Relaxed structures from a DFT study of a single Ru adatom on Ru(0001) with Bi in a quarter of its top layer

They can include metastable forms and reference structures, such as a clean host or a free molecule. Learned potentials proposed many of the starting structures, and made any amorphous part.

A clean slab (Bi4Ru60, net moment 8.9 μB), relaxed in r2SCAN+rVV10 with the first 32 atoms held:
64
Lattice="10.7864 0 0 5.3932 9.3413 0 0 0 21.9" pbc="T T F"
Ru -0.001 -0.001 2
Ru 2.696 -0.001 2
Ru 5.393 -0.001 2
Ru 8.089 -0.001 2
Ru 1.348 2.334 2
Ru 4.044 2.334 2
Ru 6.741 2.334 2
Ru 9.438 2.334 2
Ru 2.696 4.67 2
Ru 5.393 4.67 2
Ru 8.089 4.67 2
Ru 10.786 4.67 2
Ru 4.044 7.005 2
Ru 6.741 7.005 2
Ru 9.438 7.005 2
Ru 12.134 7.005 2
Ru 2.696 1.556 4.127
Ru 5.393 1.556 4.127
Ru 8.089 1.556 4.127
Ru 10.786 1.556 4.127
Ru 4.044 3.891 4.127
Ru 6.741 3.891 4.127
Ru 9.438 3.891 4.127
Ru 12.134 3.891 4.127
Ru 5.393 6.227 4.127
Ru 8.089 6.227 4.127
Ru 10.786 6.227 4.127
Ru 13.482 6.227 4.127
Ru 6.741 8.562 4.127
Ru 9.438 8.562 4.127
Ru 12.134 8.562 4.127
Ru 14.831 8.562 4.127
Ru -0.001 -0.001 6.245
Ru 2.696 0.031 6.227
Ru 5.393 -0.001 6.245
Ru 8.089 0.031 6.227
Ru 1.376 2.318 6.227
Ru 4.016 2.318 6.227
Ru 6.769 2.318 6.227
Ru 9.41 2.318 6.227
Ru 2.696 4.67 6.245
Ru 5.393 4.702 6.227
Ru 8.089 4.67 6.245
Ru 10.786 4.702 6.227
Ru 4.072 6.989 6.227
Ru 6.713 6.989 6.227
Ru 9.465 6.989 6.227
Ru 12.106 6.989 6.227
Ru 5.393 1.547 8.303
Ru 10.786 1.547 8.303
Ru 4.036 3.896 8.303
Ru 6.749 3.896 8.303
Ru 9.429 3.896 8.303
Ru 12.142 3.896 8.303
Ru 8.089 6.217 8.303
Ru 13.482 6.217 8.303
Ru 6.733 8.567 8.303
Ru 9.446 8.567 8.303
Ru 12.126 8.567 8.303
Ru 14.839 8.567 8.303
Bi 2.696 1.556 9.341
Bi 8.089 1.556 9.341
Bi 5.393 6.227 9.341
Bi 10.786 6.227 9.341

A clean slab (Bi4Ru60), relaxed in PBEsol with the first 32 atoms held:
64
Lattice="10.7644 0 0 5.3822 9.3222 0 0 0 21.8553" pbc="T T F"
Ru -0.001 -0.001 1.996
Ru 5.382 -0.001 1.996
Ru 1.345 2.33 1.996
Ru 4.036 2.33 1.996
Ru 6.727 2.33 1.996
Ru 9.418 2.33 1.996
Ru 2.691 4.66 1.996
Ru 5.382 4.66 1.996
Ru 8.073 4.66 1.996
Ru 10.764 4.66 1.996
Ru 4.036 6.991 1.996
Ru 6.727 6.991 1.996
Ru 9.418 6.991 1.996
Ru 12.109 6.991 1.996
Ru 8.073 9.321 1.996
Ru 13.455 9.321 1.996
Ru 2.691 1.553 4.118
Ru 5.382 1.553 4.118
Ru 8.073 1.553 4.118
Ru 10.764 1.553 4.118
Ru 4.036 3.883 4.118
Ru 6.727 3.883 4.118
Ru 9.418 3.883 4.118
Ru 12.109 3.883 4.118
Ru 5.382 6.214 4.118
Ru 8.073 6.214 4.118
Ru 10.764 6.214 4.118
Ru 13.455 6.214 4.118
Ru 6.727 8.544 4.118
Ru 9.418 8.544 4.118
Ru 12.109 8.544 4.118
Ru 14.801 8.544 4.118
Ru -0.001 -0.001 6.235
Ru 2.691 0.03 6.219
Ru 5.382 -0.001 6.235
Ru 8.073 0.03 6.219
Ru 1.371 2.314 6.219
Ru 4.01 2.314 6.219
Ru 6.754 2.314 6.219
Ru 9.392 2.314 6.219
Ru 2.691 4.66 6.235
Ru 5.382 4.691 6.219
Ru 8.073 4.66 6.235
Ru 10.764 4.691 6.219
Ru 4.063 6.975 6.219
Ru 6.701 6.975 6.219
Ru 9.445 6.975 6.219
Ru 12.083 6.975 6.219
Ru 5.382 1.546 8.278
Ru 10.764 1.546 8.278
Ru 4.03 3.887 8.278
Ru 6.733 3.887 8.278
Ru 9.413 3.887 8.278
Ru 12.115 3.887 8.278
Ru 8.073 6.207 8.278
Ru 13.455 6.207 8.278
Ru 6.721 8.548 8.278
Ru 9.424 8.548 8.278
Ru 12.104 8.548 8.278
Ru 14.806 8.548 8.278
Bi 2.691 1.553 9.271
Bi 8.073 1.553 9.271
Bi 5.382 6.214 9.271
Bi 10.764 6.214 9.271

A clean slab (Bi4Ru60), relaxed in RPBE with the first 32 atoms held:
64
Lattice="10.9376 0 0 5.4688 9.4723 0 0 0 22.207" pbc="T T F"
Ru -0.001 -0.001 2.028
Ru 2.734 -0.001 2.028
Ru 5.468 -0.001 2.028
Ru 8.203 -0.001 2.028
Ru 1.367 2.367 2.028
Ru 4.101 2.367 2.028
Ru 6.835 2.367 2.028
Ru 9.57 2.367 2.028
Ru 2.734 4.735 2.028
Ru 5.468 4.735 2.028
Ru 8.203 4.735 2.028
Ru 10.937 4.735 2.028
Ru 4.101 7.103 2.028
Ru 6.835 7.103 2.028
Ru 9.57 7.103 2.028
Ru 12.304 7.103 2.028
Ru 2.734 1.578 4.184
Ru 5.468 1.578 4.184
Ru 8.203 1.578 4.184
Ru 10.937 1.578 4.184
Ru 4.101 3.946 4.184
Ru 6.835 3.946 4.184
Ru 9.57 3.946 4.184
Ru 12.304 3.946 4.184
Ru 5.468 6.314 4.184
Ru 8.203 6.314 4.184
Ru 10.937 6.314 4.184
Ru 13.671 6.314 4.184
Ru 6.835 8.682 4.184
Ru 9.57 8.682 4.184
Ru 12.304 8.682 4.184
Ru 15.039 8.682 4.184
Ru -0.001 -0.001 6.335
Ru 2.734 0.033 6.315
Ru 5.468 -0.001 6.335
Ru 8.203 0.033 6.315
Ru 1.396 2.35 6.315
Ru 4.072 2.35 6.315
Ru 6.865 2.35 6.315
Ru 9.541 2.35 6.315
Ru 2.734 4.735 6.335
Ru 8.203 4.735 6.335
Ru 5.468 4.769 6.315
Ru 10.937 4.769 6.315
Ru 4.13 7.086 6.315
Ru 6.806 7.086 6.315
Ru 9.599 7.086 6.315
Ru 12.275 7.086 6.315
Ru 5.468 1.569 8.406
Ru 10.937 1.569 8.406
Ru 4.093 3.95 8.406
Ru 6.843 3.95 8.406
Ru 9.562 3.95 8.406
Ru 12.312 3.95 8.406
Ru 8.203 6.305 8.406
Ru 13.671 6.305 8.406
Ru 6.828 8.686 8.406
Ru 9.577 8.686 8.406
Ru 12.297 8.686 8.406
Ru 15.046 8.686 8.406
Bi 2.734 1.578 9.488
Bi 8.203 1.578 9.488
Bi 5.468 6.314 9.488
Bi 10.937 6.314 9.488

A clean slab (Bi4Ru60), relaxed in RPBE with the first 32 atoms held:
64
Lattice="10.9376 0 0 5.4688 9.4723 0 0 0 22.207" pbc="T T F"
Ru 1.37 2.362 2.028
Ru 4.104 2.362 2.028
Ru 6.839 2.362 2.028
Ru 9.573 2.362 2.028
Ru 2.737 4.73 2.028
Ru 5.471 4.73 2.028
Ru 8.206 4.73 2.028
Ru 10.94 4.73 2.028
Ru 4.104 7.098 2.028
Ru 6.839 7.098 2.028
Ru 9.573 7.098 2.028
Ru 12.307 7.098 2.028
Ru 5.471 9.466 2.028
Ru 8.206 9.466 2.028
Ru 10.94 9.466 2.028
Ru 13.675 9.466 2.028
Ru 2.737 1.572 4.184
Ru 5.471 1.572 4.184
Ru 8.206 1.572 4.184
Ru 10.94 1.572 4.184
Ru 4.104 3.94 4.184
Ru 6.839 3.94 4.184
Ru 9.573 3.94 4.184
Ru 12.307 3.94 4.184
Ru 5.471 6.308 4.184
Ru 8.206 6.308 4.184
Ru 10.94 6.308 4.184
Ru 13.675 6.308 4.184
Ru 6.839 8.677 4.184
Ru 9.573 8.677 4.184
Ru 12.307 8.677 4.184
Ru 15.042 8.677 4.184
Ru 2.726 0.031 6.306
Ru 8.195 0.031 6.306
Ru 1.397 2.333 6.306
Ru 4.084 2.35 6.329
Ru 6.865 2.333 6.306
Ru 9.553 2.35 6.329
Ru 2.733 4.727 6.336
Ru 8.202 4.727 6.336
Ru 5.46 4.767 6.306
Ru 10.929 4.767 6.306
Ru 4.131 7.069 6.306
Ru 6.818 7.086 6.329
Ru 9.6 7.069 6.306
Ru 12.287 7.086 6.329
Ru 5.467 9.464 6.336
Ru 10.936 9.464 6.336
Ru 5.575 1.536 8.428
Ru 11.044 1.536 8.428
Ru 6.801 3.919 8.379
Ru 12.27 3.919 8.379
Ru 4.125 4.048 8.428
Ru 9.593 4.048 8.428
Ru 8.309 6.272 8.428
Ru 13.778 6.272 8.428
Ru 9.536 8.655 8.379
Ru 15.005 8.655 8.379
Ru 6.859 8.784 8.428
Ru 12.328 8.784 8.428
Bi 2.883 1.657 9.495
Bi 8.352 1.657 9.495
Bi 5.617 6.393 9.495
Bi 11.086 6.393 9.495
